Relaxed structures from a DFT study of Ni substituting for Si at the coincidence interface of Pnma NiSi(010) with Ta-terminated WC-type TaN(0001)

They can include metastable forms and reference structures, such as a clean host or a free molecule. Learned potentials proposed many of the starting structures, and made any amorphous part.

A periodic cell (N57Ni73Si71Ta76), relaxed in r2SCAN with the first 58 atoms held:
277
Lattice="5.1101 5.5699 0 -15.3303 11.1397 0 -0.7997 1.3897 23.2833" pbc="T T T"
Ni -5.706 10.782 0.133
Si 3.203 4.311 0.188
Ni 1.537 6.147 0.25
Si -11.714 9.911 0.244
Ni -13.407 11.469 0.21
Si -9.02 13.521 0.212
Ni -1.057 0.913 0.331
Si 0.641 2.353 0.281
Si -1.726 4.547 0.31
Si -9.802 7.371 0.289
Si -7.123 8.72 0.261
Ni -8.191 11.133 0.304
Ni -10.764 12.067 0.304
Ni -5.947 6.6 0.428
Ni -0.877 6.773 0.406
Si -4.217 8.342 0.368
Si -1.801 9.191 0.352
Ni -3.2 11.145 0.428
Ni -3.438 6.082 0.469
Si 0.846 8.458 0.471
N -1.903 2.437 19.924
N 2.139 5.364 19.903
N 0.242 7.666 19.917
N -12.416 11.509 19.925
N -9.488 11.824 19.906
N -6.497 12.125 19.926
N -14.309 13.854 19.919
N -11.359 14.149 19.904
N -8.415 14.457 19.9
N -10.294 16.795 19.917
N -3.801 4.75 19.964
N -0.84 5.051 19.951
N -5.695 7.109 19.98
N -2.747 7.384 19.996
N -10.554 9.184 19.959
N -7.588 9.476 19.951
N -4.634 9.766 19.971
N -1.7 10.045 20.001
N -3.565 12.411 19.983
Ta 1.862 7.042 21.324
Ta -7.904 11.197 21.326
Ta -9.766 13.466 21.331
Ta -0.34 1.745 21.382
Ta 0.819 4.392 21.363
Ta -4.139 6.348 21.449
Ta -1.116 6.737 21.421
Ta -5.986 8.781 21.414
Ta -0.087 9.301 21.376
Ta -4.951 11.445 21.409
Ta -12.706 13.131 21.354
Ta -6.839 13.784 21.362
Ta -11.604 15.769 21.408
Ta -8.736 16.132 21.385
Ta -2.147 4.115 21.474
Ta -7.13 6.185 21.466
Ta -8.928 8.512 21.467
Ta -3.072 9.076 21.471
Ta -10.824 10.837 21.452
Ni -10.806 14.22 1.746
Si -7.145 12.461 1.821
Si -12.509 12.71 1.83
Si -9.962 16.373 1.755
Ni 1.772 3.716 1.898
Si 0.133 5.345 1.936
Si -9.849 10.752 1.923
Ni -8.223 14.825 1.863
Ni -0.784 3.149 1.955
Si 2.615 7.218 1.952
Ni -10.772 8.619 1.974
Si -4.982 5.391 2.115
Si -7.455 6.954 2.133
Ni -5.756 8.604 2.134
Ni -3.261 3.899 2.151
Si -2.368 7.151 2.167
Ni -0.664 8.702 2.227
Ni -8.228 9.201 2.2
Si -4.85 10.79 2.192
Ni -3.194 9.302 2.266
Ni -0.775 0.936 3.462
Si 0.917 2.433 3.543
Si 3.481 4.314 3.452
Ni -13.503 11.397 3.51
Ni -10.912 12.097 3.496
Si -9.227 13.601 3.505
Ni 1.785 5.866 3.608
Si -11.795 9.9 3.574
Ni -8.356 11.412 3.638
Si -1.617 4.413 3.713
Si -9.296 7.983 3.739
Ni -3.33 5.887 3.836
Ni -0.753 6.573 3.762
Si 0.935 8.081 3.786
Si -6.7 9.846 3.816
Ni -5.856 12.06 3.772
Ni -5.876 6.536 3.901
Si -4.22 8.061 3.876
Si -1.603 9.931 3.884
Ni -3.315 11.391 3.872
Si -10.02 16.389 5.144
Ni -0.631 3.063 5.234
Ni 1.924 3.729 5.199
Si -10.03 10.832 5.237
Si -12.541 12.678 5.162
Ni -10.875 14.207 5.159
Ni -8.329 14.881 5.221
Si 0.27 5.266 5.327
Si 2.787 7.125 5.258
Ni -10.911 8.637 5.333
Si -7.49 12.701 5.315
Ni -3.199 3.757 5.431
Ni -8.365 9.293 5.381
Si -4.897 5.264 5.543
Si -7.482 7.115 5.536
Si -2.344 7.154 5.492
Ni -0.649 8.655 5.513
Ni -3.238 9.308 5.54
Si -4.953 10.795 5.494
Ni -5.794 8.621 5.587
Ni -0.717 0.957 6.824
Ni -13.522 11.428 6.836
Si 0.965 2.486 6.894
Si -1.499 4.369 6.94
Ni -8.504 11.434 6.95
Ni -11.003 12.108 6.9
Si -9.338 13.655 6.889
Si -11.813 15.434 6.888
Ni 1.875 5.856 6.97
Ni -0.659 6.531 7.035
Si -11.841 9.905 6.969
Ni -3.231 5.857 7.147
Si -9.401 8.013 7.051
Si 0.99 8.066 7.14
Ni -5.979 12.102 7.09
Ni -5.861 6.505 7.229
Si -6.869 9.889 7.168
Si -1.67 9.86 7.249
Ni -3.365 11.386 7.152
Si -4.143 8.02 7.266
Ni -0.506 3.149 8.53
Ni -8.36 14.955 8.55
Si -10.035 16.454 8.472
Ni 1.97 3.694 8.567
Ni -2.993 3.791 8.64
Si 2.94 7.089 8.592
Si -10.062 10.908 8.619
Si -12.579 12.634 8.579
Si -7.68 12.745 8.633
Ni -10.86 14.202 8.597
Ni -8.493 9.196 8.699
Si -4.85 5.169 8.813
Si 0.438 5.344 8.775
Si -7.556 7.087 8.844
Ni -5.871 8.618 8.811
Ni -0.639 8.585 8.822
Ni -11.063 8.66 8.793
Si -5.021 10.903 8.76
Ni -3.323 9.364 8.913
Si -1.84 6.392 9.025
Ni -13.699 11.54 10.251
Ni 2.142 5.586 10.418
Ni -5.898 6.467 10.442
Ni -11.132 12.164 10.372
Si 0.732 2.749 10.457
Si -9.809 7.695 10.505
Si -12.091 9.978 10.526
Ni -6.515 11.978 10.515
Si -12.112 14.573 10.491
Si -9.523 14.738 10.509
Ni -1.686 2.438 10.612
Si -3.791 3.203 10.634
Ni -0.91 4.729 10.596
Ni -3.36 5.491 10.557
Si 4.397 5.963 10.563
Ni 0.118 6.924 10.628
Si -4.311 7.943 10.563
Si -7.346 9.708 10.615
Si -1.629 9.945 10.557
Ni -3.261 11.542 10.613
Si -8.837 12.182 10.649
Ni -2.15 7.777 10.738
Ni -9.749 9.958 10.704
Ni -5.092 9.982 10.766
Ta -12.73 13.173 12.637
Ta -0.304 1.733 12.747
Ta -2.24 4.08 12.735
Ta 0.746 4.402 12.68
Ta 1.835 7.001 12.7
Ta -0.09 9.336 12.719
Ta -13.765 10.505 12.708
Ta -9.737 13.47 12.744
Ta -6.705 13.799 12.665
Ta -11.642 15.816 12.731
Ta -7.028 6.099 12.782
Ta -4.089 6.443 12.777
Ta -1.159 6.666 12.764
Ta -8.818 8.497 12.77
Ta -5.97 8.746 12.773
Ta -3.074 9.146 12.75
Ta -10.796 10.906 12.777
Ta -7.835 11.158 12.784
Ta -4.907 11.473 12.777
N -1.926 2.42 14.183
N 1.033 2.731 14.168
N -3.829 4.764 14.203
N -0.856 5.043 14.192
N 2.107 5.36 14.169
N -8.632 6.825 14.236
N -5.685 7.104 14.244
N -2.752 7.416 14.216
N 0.208 7.681 14.183
N -10.504 9.181 14.183
N -7.538 9.469 14.238
N -4.64 9.771 14.219
N -1.677 10.042 14.229
N -12.415 11.505 14.172
N -9.433 11.812 14.222
N -6.476 12.126 14.206
N -11.352 14.144 14.162
N -8.351 14.448 14.175
N -10.258 16.784 14.182
Ta -0.319 1.74 15.608
Ta -2.209 4.079 15.622
Ta 0.754 4.378 15.595
Ta -1.136 6.719 15.631
Ta 1.828 7.016 15.603
Ta -8.917 8.491 15.645
Ta -0.058 9.354 15.627
Ta -10.805 10.834 15.626
Ta -7.839 11.134 15.639
Ta -12.693 13.175 15.587
Ta -9.729 13.474 15.612
Ta -6.763 13.774 15.606
Ta -11.618 15.811 15.602
Ta -8.655 16.109 15.604
Ta -7.044 6.138 15.665
Ta -4.091 6.426 15.653
Ta -5.966 8.779 15.658
Ta -3.016 9.067 15.651
Ta -4.886 11.424 15.651
N 2.103 5.355 17.041
N -12.421 11.517 17.048
N -14.301 13.862 17.041
N -11.349 14.153 17.038
N -8.383 14.454 17.046
N -10.268 16.79 17.047
N -1.929 2.427 17.055
N -3.819 4.762 17.084
N -0.858 5.059 17.067
N -5.697 7.112 17.107
N -2.745 7.405 17.098
N 0.215 7.699 17.067
N -10.536 9.177 17.07
N -7.576 9.466 17.088
N -4.618 9.756 17.099
N -1.667 10.041 17.103
N -9.462 11.811 17.062
N -6.497 12.114 17.071
N -3.541 12.401 17.101
Ta -0.323 1.745 18.492
Ta -2.202 4.084 18.526
Ta 0.757 4.379 18.494
Ta -1.132 6.717 18.526
Ta 1.835 7.017 18.486
Ta -8.931 8.495 18.541
Ta -5.973 8.777 18.543
Ta -0.055 9.353 18.525
Ta -10.819 10.833 18.517
Ta -7.857 11.131 18.503
Ta -4.897 11.423 18.535
Ta -12.7 13.177 18.483
Ta -9.745 13.475 18.481
Ta -6.781 13.775 18.505
Ta -11.622 15.816 18.49
Ta -8.665 16.111 18.494
Ta -7.051 6.137 18.559
Ta -4.09 6.423 18.551
Ta -3.015 9.064 18.558

A periodic cell (N57Ni73Si71Ta76), relaxed in r2SCAN with the first 58 atoms held:
277
Lattice="5.1101 5.5699 0 -15.3303 11.1397 0 -0.7997 1.3897 23.2833" pbc="T T T"
Ni -5.706 10.782 0.133
Si 3.203 4.311 0.188
Ni 1.537 6.147 0.25
Si -11.714 9.911 0.244
Ni -13.407 11.469 0.21
Si -9.02 13.521 0.212
Ni -1.057 0.913 0.331
Si 0.641 2.353 0.281
Si -1.726 4.547 0.31
Si -9.802 7.371 0.289
Si -7.123 8.72 0.261
Ni -8.191 11.133 0.304
Ni -10.764 12.067 0.304
Ni -5.947 6.6 0.428
Ni -0.877 6.773 0.406
Si -4.217 8.342 0.368
Si -1.801 9.191 0.352
Ni -3.2 11.145 0.428
Ni -3.438 6.082 0.469
Si 0.846 8.458 0.471
N -1.903 2.437 19.924
N 2.139 5.364 19.903
N 0.242 7.666 19.917
N -12.416 11.509 19.925
N -9.488 11.824 19.906
N -6.497 12.125 19.926
N -14.309 13.854 19.919
N -11.359 14.149 19.904
N -8.415 14.457 19.9
N -10.294 16.795 19.917
N -3.801 4.75 19.964
N -0.84 5.051 19.951
N -5.695 7.109 19.98
N -2.747 7.384 19.996
N -10.554 9.184 19.959
N -7.588 9.476 19.951
N -4.634 9.766 19.971
N -1.7 10.045 20.001
N -3.565 12.411 19.983
Ta 1.862 7.042 21.324
Ta -7.904 11.197 21.326
Ta -9.766 13.466 21.331
Ta -0.34 1.745 21.382
Ta 0.819 4.392 21.363
Ta -4.139 6.348 21.449
Ta -1.116 6.737 21.421
Ta -5.986 8.781 21.414
Ta -0.087 9.301 21.376
Ta -4.951 11.445 21.409
Ta -12.706 13.131 21.354
Ta -6.839 13.784 21.362
Ta -11.604 15.769 21.408
Ta -8.736 16.132 21.385
Ta -2.147 4.115 21.474
Ta -7.13 6.185 21.466
Ta -8.928 8.512 21.467
Ta -3.072 9.076 21.471
Ta -10.824 10.837 21.452
Ni -10.802 14.233 1.75
Si -7.132 12.469 1.81
Si -12.508 12.728 1.821
Si -9.956 16.386 1.757
Ni 1.777 3.733 1.894
Si 0.145 5.362 1.944
Si -9.84 10.761 1.923
Ni -8.219 14.837 1.858
Ni -0.773 3.165 1.952
Si 2.62 7.233 1.952
Ni -10.76 8.628 1.974
Ni -3.245 3.918 2.141
Si -4.966 5.408 2.119
Si -7.439 6.969 2.13
Ni -5.738 8.622 2.129
Si -2.353 7.169 2.159
Ni -0.648 8.722 2.228
Ni -8.206 9.222 2.207
Si -4.83 10.806 2.188
Ni -3.175 9.32 2.266
Ni -0.757 0.965 3.455
Si 3.482 4.34 3.454
Ni -13.494 11.429 3.506
Ni -10.905 12.121 3.485
Si -9.212 13.614 3.5
Si 0.925 2.476 3.56
Ni 1.803 5.904 3.631
Si -11.788 9.927 3.559
Ni -8.337 11.428 3.63
Si -1.59 4.439 3.71
Si -9.276 7.996 3.73
Ni -3.3 5.917 3.83
Ni -0.725 6.602 3.762
Si 0.963 8.126 3.796
Si -6.67 9.869 3.816
Ni -5.836 12.081 3.76
Ni -5.848 6.568 3.895
Si -4.194 8.093 3.882
Si -1.573 9.962 3.882
Ni -3.29 11.411 3.873
Ni -10.857 14.238 5.149
Si -10.002 16.42 5.138
Ni 1.935 3.769 5.229
Si 2.836 7.191 5.245
Si -10.012 10.857 5.219
Si -12.53 12.719 5.154
Ni -8.312 14.906 5.204
Ni -0.602 3.132 5.272
Ni -10.895 8.66 5.309
Si -7.465 12.723 5.306
Ni -3.147 3.817 5.438
Si 0.276 5.319 5.359
Ni -8.347 9.317 5.359
Si -7.441 7.143 5.525
Si -2.297 7.194 5.475
Ni -0.603 8.701 5.508
Ni -3.196 9.339 5.548
Si -4.922 10.829 5.489
Si -4.852 5.321 5.551
Ni -5.761 8.658 5.593
Ni -0.686 0.995 6.831
Ni -13.501 11.46 6.824
Si 0.965 2.53 6.936
Ni 1.937 5.913 6.924
Si -11.821 9.946 6.932
Ni -8.489 11.471 6.935
Ni -10.98 12.148 6.87
Si -9.304 13.676 6.875
Si -11.78 15.463 6.883
Si -1.466 4.442 7.024
Si -9.385 8.031 7.016
Ni -3.193 5.923 7.144
Ni -0.614 6.629 7.079
Si 1.059 8.138 7.143
Si -6.857 9.947 7.128
Ni -3.325 11.403 7.127
Ni -5.946 12.112 7.105
Si -1.549 9.963 7.214
Ni -5.81 6.559 7.251
Si -4.114 8.117 7.309
Ni -8.318 14.957 8.526
Si -10.001 16.467 8.455
Ni 2.02 3.724 8.559
Si 2.988 7.128 8.599
Ni -8.487 9.268 8.62
Si -10.058 10.937 8.594
Si -12.534 12.659 8.557
Si -7.625 12.754 8.641
Ni -10.824 14.226 8.592
Ni -0.468 3.273 8.675
Ni -3 3.826 8.691
Si 0.536 5.449 8.716
Ni -11.01 8.697 8.728
Ni -5.9 8.669 8.704
Si -7.635 7.153 8.78
Si -2.194 7.202 8.787
Si -4.947 10.861 8.784
Ni -0.434 8.829 8.864
Ni -3.073 9.441 8.895
Si -4.637 5.597 9.082
Ni -13.632 11.485 10.179
Ni 2.318 5.595 10.418
Ni -4.07 7.667 10.412
Ni -11.093 12.146 10.359
Si 0.861 2.624 10.494
Ni -2.789 5.665 10.491
Ni -6.197 6.933 10.53
Si -9.896 7.689 10.521
Si -12.035 9.931 10.512
Ni -3.358 11.516 10.54
Ni -6.471 11.812 10.53
Si -12.055 14.56 10.501
Si -9.445 14.707 10.482
Ni -1.789 2.461 10.644
Si -0.827 4.629 10.609
Si 4.514 6.024 10.598
Ni 0.236 6.768 10.606
Si -7.296 9.514 10.604
Si -1.422 10.236 10.642
Si -8.784 12.174 10.645
Si -3.919 3.414 10.69
Ni -5.02 9.763 10.741
Ni -9.687 9.948 10.673
Ni -1.79 8.039 10.784
Ta -12.725 13.166 12.637
Ta 0.752 4.388 12.688
Ta -4.142 6.409 12.685
Ta -1.192 6.63 12.746
Ta 1.817 7.001 12.709
Ta -3.101 9.111 12.693
Ta -13.794 10.515 12.686
Ta -9.756 13.468 12.722
Ta -6.729 13.773 12.658
Ta -11.642 15.831 12.74
Ta -0.337 1.758 12.795
Ta -2.281 4.086 12.77
Ta -7.062 6.102 12.819
Ta -8.845 8.472 12.768
Ta -5.982 8.737 12.795
Ta -0.154 9.296 12.802
Ta -10.806 10.886 12.763
Ta -7.846 11.114 12.773
Ta -4.921 11.43 12.755
N -1.942 2.41 14.199
N 1.028 2.724 14.189
N -3.853 4.742 14.215
N -0.871 5.029 14.211
N 2.103 5.359 14.178
N -8.661 6.807 14.238
N -5.704 7.088 14.246
N -2.79 7.392 14.17
N 0.195 7.653 14.204
N -10.521 9.165 14.171
N -7.558 9.449 14.241
N -4.645 9.751 14.22
N -1.707 10.027 14.237
N -12.425 11.5 14.161
N -9.444 11.802 14.207
N -6.49 12.101 14.197
N -11.364 14.144 14.159
N -8.366 14.442 14.155
N -10.267 16.786 14.19
Ta -0.326 1.735 15.623
Ta -2.222 4.069 15.636
Ta 0.747 4.371 15.605
Ta -4.105 6.411 15.634
Ta -1.152 6.705 15.629
Ta 1.817 7.006 15.612
Ta -8.933 8.479 15.644
Ta -3.034 9.05 15.639
Ta -0.076 9.341 15.647
Ta -10.814 10.826 15.617
Ta -7.853 11.123 15.632
Ta -4.902 11.41 15.646
Ta -12.699 13.169 15.589
Ta -9.737 13.468 15.601
Ta -6.774 13.763 15.596
Ta -11.624 15.805 15.606
Ta -8.661 16.103 15.597
Ta -7.062 6.123 15.673
Ta -5.979 8.764 15.661
N 2.098 5.348 17.048
N -12.426 11.51 17.045
N -14.304 13.858 17.049
N -11.351 14.148 17.038
N -8.389 14.448 17.04
N -1.937 2.421 17.064
N -3.828 4.758 17.088
N -0.866 5.053 17.073
N -5.706 7.101 17.108
N -2.758 7.395 17.09
N 0.205 7.688 17.073
N -10.546 9.17 17.064
N -7.587 9.459 17.087
N -4.628 9.746 17.097
N -1.681 10.031 17.107
N -9.47 11.806 17.056
N -6.507 12.107 17.066
N -3.553 12.393 17.101
N -10.271 16.783 17.051
Ta -0.326 1.743 18.497
Ta -2.208 4.081 18.531
Ta 0.754 4.376 18.498
Ta -4.096 6.419 18.548
Ta -1.138 6.713 18.526
Ta 1.831 7.014 18.49
Ta -8.936 8.491 18.54
Ta -5.979 8.773 18.543
Ta -0.062 9.35 18.529
Ta -10.822 10.83 18.513
Ta -7.861 11.127 18.5
Ta -4.902 11.419 18.533
Ta -12.702 13.173 18.484
Ta -9.747 13.472 18.477
Ta -6.785 13.771 18.501
Ta -11.624 15.812 18.492
Ta -8.666 16.107 18.492
Ta -7.057 6.133 18.56
Ta -3.021 9.059 18.555

A slab (N57Ni73Si71Ta76, net moment 0.5 μB), relaxed in r2SCAN with the first 58 atoms held:
277
Lattice="5.1101 5.5699 0 -15.3303 11.1397 0 0 0 34.4" pbc="T T F"
N -0.074 0.085 13.691
N -1.903 2.437 13.698
N 1.021 2.714 13.693
N -3.801 4.75 13.738
N -0.84 5.051 13.725
N 2.139 5.364 13.677
N 0.242 7.666 13.691
N -10.554 9.184 13.733
N -7.588 9.476 13.725
N -4.634 9.766 13.745
N -12.416 11.509 13.699
N -9.488 11.824 13.68
N -6.497 12.125 13.7
N -11.359 14.149 13.678
N -8.415 14.457 13.674
N -8.675 6.841 13.757
N -5.695 7.109 13.754
N -2.747 7.384 13.77
N -1.7 10.045 13.775
Ta 0.819 4.392 15.137
Ta 1.862 7.042 15.098
Ta -7.904 11.197 15.1
Ta -12.706 13.131 15.128
Ta -9.766 13.466 15.105
Ta -6.839 13.784 15.136
Ta -0.34 1.745 15.156
Ta -2.147 4.115 15.248
Ta 3.726 4.629 15.182
Ta -7.13 6.185 15.24
Ta -4.139 6.348 15.224
Ta -1.116 6.737 15.195
Ta -8.928 8.512 15.241
Ta -5.986 8.781 15.188
Ta -3.072 9.076 15.245
Ta -0.087 9.301 15.15
Ta -13.846 10.562 15.159
Ta -10.824 10.837 15.226
Ta -4.951 11.445 15.183
Si 2.403 5.701 17.246
Ni -6.505 12.171 17.19
Ni 1.123 1.718 17.268
Si -0.159 3.743 17.339
Ni 0.737 7.537 17.307
Si -10.601 8.76 17.346
Si -7.922 10.109 17.319
Si -12.514 11.301 17.301
Si -9.82 14.911 17.269
Ni -1.857 2.303 17.388
Si -2.525 5.937 17.367
Si -5.017 9.732 17.426
Si -2.6 10.581 17.409
Ni -8.991 12.522 17.361
Ni -11.563 13.456 17.361
Si -5.064 4.278 17.529
Ni -9.11 6.964 17.486
Ni -4.237 7.472 17.526
Ni -6.747 7.99 17.485
Ni -1.676 8.162 17.463
Ni -8.289 14.433 4.714
Ta -0.317 1.75 6.507
Ta -5.159 3.799 6.536
Ta -2.202 4.097 6.521
Ta 0.76 4.391 6.509
Ta 3.719 4.678 6.497
Ta -7.033 6.134 6.545
Ta -4.082 6.435 6.542
Ta -1.126 6.733 6.53
Ta 1.833 7.028 6.513
Ta -8.91 8.474 6.532
Ta -5.961 8.771 6.539
Ta -3.003 9.067 6.544
Ta -13.773 10.551 6.488
Ta -10.81 10.811 6.502
Ta -7.845 11.115 6.515
Ta -4.879 11.402 6.537
Ta -12.688 13.182 6.504
Ta -9.741 13.452 6.484
Ta -6.745 13.738 6.506
N -0.058 0.093 7.973
N -1.936 2.437 7.982
N 1.023 2.728 7.973
N -3.819 4.776 8.005
N -0.86 5.072 7.99
N 2.103 5.363 7.972
N -8.649 6.818 8.007
N -5.698 7.114 8.014
N -2.743 7.412 8.012
N 0.216 7.709 7.996
N -10.522 9.161 7.99
N -7.575 9.459 7.994
N -4.618 9.749 8.012
N -1.665 10.048 8.014
N -12.418 11.518 7.971
N -9.464 11.791 7.969
N -6.491 12.083 7.995
N -11.354 14.156 7.97
N -8.385 14.441 7.957
Ta -0.33 1.748 9.383
Ta -5.173 3.797 9.415
Ta -2.214 4.093 9.403
Ta 0.746 4.386 9.386
Ta 3.705 4.678 9.377
Ta -7.054 6.139 9.428
Ta -4.097 6.434 9.425
Ta -1.139 6.73 9.409
Ta 1.822 7.025 9.388
Ta -8.934 8.483 9.411
Ta -5.976 8.776 9.421
Ta -3.02 9.07 9.428
Ta -13.777 10.537 9.376
Ta -10.817 10.828 9.386
Ta -7.858 11.121 9.394
Ta -4.899 11.414 9.415
Ta -12.701 13.177 9.378
Ta -9.741 13.468 9.372
Ta -6.781 13.76 9.39
N -0.055 0.084 10.825
N -1.933 2.434 10.836
N 1.021 2.724 10.826
N 2.1 5.36 10.825
N -10.543 9.172 10.845
N -12.426 11.512 10.829
N -9.472 11.805 10.829
N -6.507 12.103 10.843
N -11.352 14.155 10.82
N -8.393 14.449 10.82
N -3.821 4.772 10.867
N -0.863 5.067 10.851
N -8.659 6.826 10.872
N -5.705 7.114 10.878
N -2.748 7.409 10.877
N 0.211 7.704 10.851
N -7.586 9.46 10.856
N -4.626 9.753 10.873
N -1.673 10.047 10.882
Ta -0.326 1.747 12.269
Ta -5.168 3.788 12.303
Ta -2.205 4.088 12.305
Ta 0.755 4.382 12.274
Ta 3.706 4.676 12.267
Ta -7.055 6.138 12.331
Ta -4.093 6.426 12.326
Ta -1.135 6.72 12.303
Ta 1.833 7.02 12.264
Ta -8.935 8.492 12.311
Ta -5.978 8.777 12.313
Ta -3.019 9.065 12.333
Ta -13.778 10.539 12.268
Ta -10.822 10.831 12.288
Ta -7.862 11.127 12.271
Ta -4.901 11.421 12.306
Ta -12.702 13.176 12.261
Ta -9.748 13.473 12.251
Ta -6.785 13.771 12.278
Si -0.544 1.055 18.805
Ni 3.729 4.475 18.803
Si 2.022 2.975 18.875
Ni -14.127 10.654 18.909
Si -7.94 13.863 18.869
Si -3.298 3.031 19.012
Ni -1.585 4.534 19.005
Ni 0.97 5.112 18.956
Si -0.665 6.733 18.993
Ni -11.557 10.011 19.028
Si -10.636 12.145 18.976
Ni -4.056 5.281 19.212
Si -5.772 6.773 19.163
Si -8.236 8.348 19.19
Si -3.159 8.532 19.222
Ni -6.537 10.001 19.184
Si -5.62 12.188 19.241
Ni -1.455 10.083 19.287
Ni -9.004 10.608 19.263
Ni -3.976 10.688 19.325
Ni 1.034 1.659 20.545
Ni -1.572 2.329 20.519
Si 2.686 5.703 20.511
Ni -11.701 13.505 20.531
Si -10.007 15.002 20.548
Si 0.109 3.832 20.6
Si -12.58 11.31 20.611
Ni 0.988 7.249 20.679
Ni -9.133 12.817 20.686
Si -4.962 3.886 20.847
Si -2.408 5.78 20.776
Ni -1.543 7.944 20.823
Si -10.071 9.374 20.775
Si -7.457 11.269 20.847
Ni -6.632 13.469 20.818
Si -7.49 5.745 20.94
Ni -9.195 7.213 20.934
Ni -4.112 7.263 20.895
Ni -6.652 7.918 20.948
Si -4.992 9.439 20.921
Si -0.582 1.073 22.193
Si 2.002 2.935 22.196
Ni 3.679 4.459 22.193
Si -3.103 2.927 22.323
Ni -1.429 4.444 22.328
Ni 1.118 5.119 22.256
Ni -14.215 10.728 22.255
Si -10.808 12.246 22.268
Si -8.267 14.133 22.343
Si -0.555 6.639 22.406
Ni -11.681 10.053 22.368
Ni -9.13 10.708 22.384
Ni -3.986 5.13 22.495
Si -3.119 8.518 22.539
Si -5.708 12.199 22.532
Si -5.68 6.639 22.593
Si -8.24 8.524 22.566
Ni -6.556 10.023 22.596
Ni -1.43 10.025 22.574
Ni -4.004 10.689 22.595
Ni 1.02 1.694 23.879
Ni -1.478 2.309 23.905
Si 0.186 3.852 23.946
Si 2.732 5.658 23.92
Ni -11.779 13.527 23.895
Ni 1.086 7.205 23.991
Si -12.637 11.341 23.998
Ni -9.249 12.867 23.953
Si -10.095 15.085 23.97
Si -2.347 5.724 24.074
Ni -1.464 7.909 24.137
Si -10.145 9.464 24.059
Si -7.605 11.343 24.144
Ni -6.707 13.533 24.103
Si -4.877 3.841 24.189
Ni -9.227 7.236 24.181
Ni -4.039 7.219 24.202
Si -7.513 5.693 24.3
Ni -6.642 7.885 24.278
Si -4.97 9.415 24.278
Si -0.602 0.985 25.554
Si -2.898 2.824 25.618
Ni 3.636 4.418 25.562
Ni -1.326 4.471 25.61
Ni 1.168 5.065 25.597
Ni -14.174 10.76 25.618
Si -10.8 12.435 25.628
Si -8.352 14.197 25.642
Si 1.957 2.85 25.667
Ni -11.725 10.145 25.734
Ni -9.229 10.758 25.672
Si -0.406 6.623 25.766
Si -8.383 8.643 25.774
Si -3.036 8.559 25.791
Ni -6.661 10.074 25.796
Si -5.803 12.23 25.771
Ni -3.873 5.037 25.886
Si -5.596 6.545 25.899
Ni -1.297 9.982 25.935
Ni -4.072 10.733 25.91
Ni 0.8 1.608 27.213
Ni 1.455 7.034 27.231
Ni -6.76 7.949 27.157
Ni -3.975 7.247 27.299
Ni -9.347 7.354 27.293
Ni -1.382 7.818 27.344
Ni -6.908 13.514 27.273
Ni -11.751 13.698 27.317
Si 0.086 3.758 27.383
Si -2.222 5.791 27.429
Si -12.673 11.537 27.352
Si -4.693 3.519 27.47
Si -7.563 5.959 27.496
Si -10.233 9.387 27.458
Si 2.428 4.766 27.573
Si -5.092 9.261 27.583
Si -8.079 11.484 27.604
Ni -2.391 3.606 27.708
Ni -10.405 11.568 27.708
Si -9.415 13.625 27.709
Si -1.432 1.513 27.833
Ni -2.959 9.491 27.891
Ni -5.924 11.26 27.853
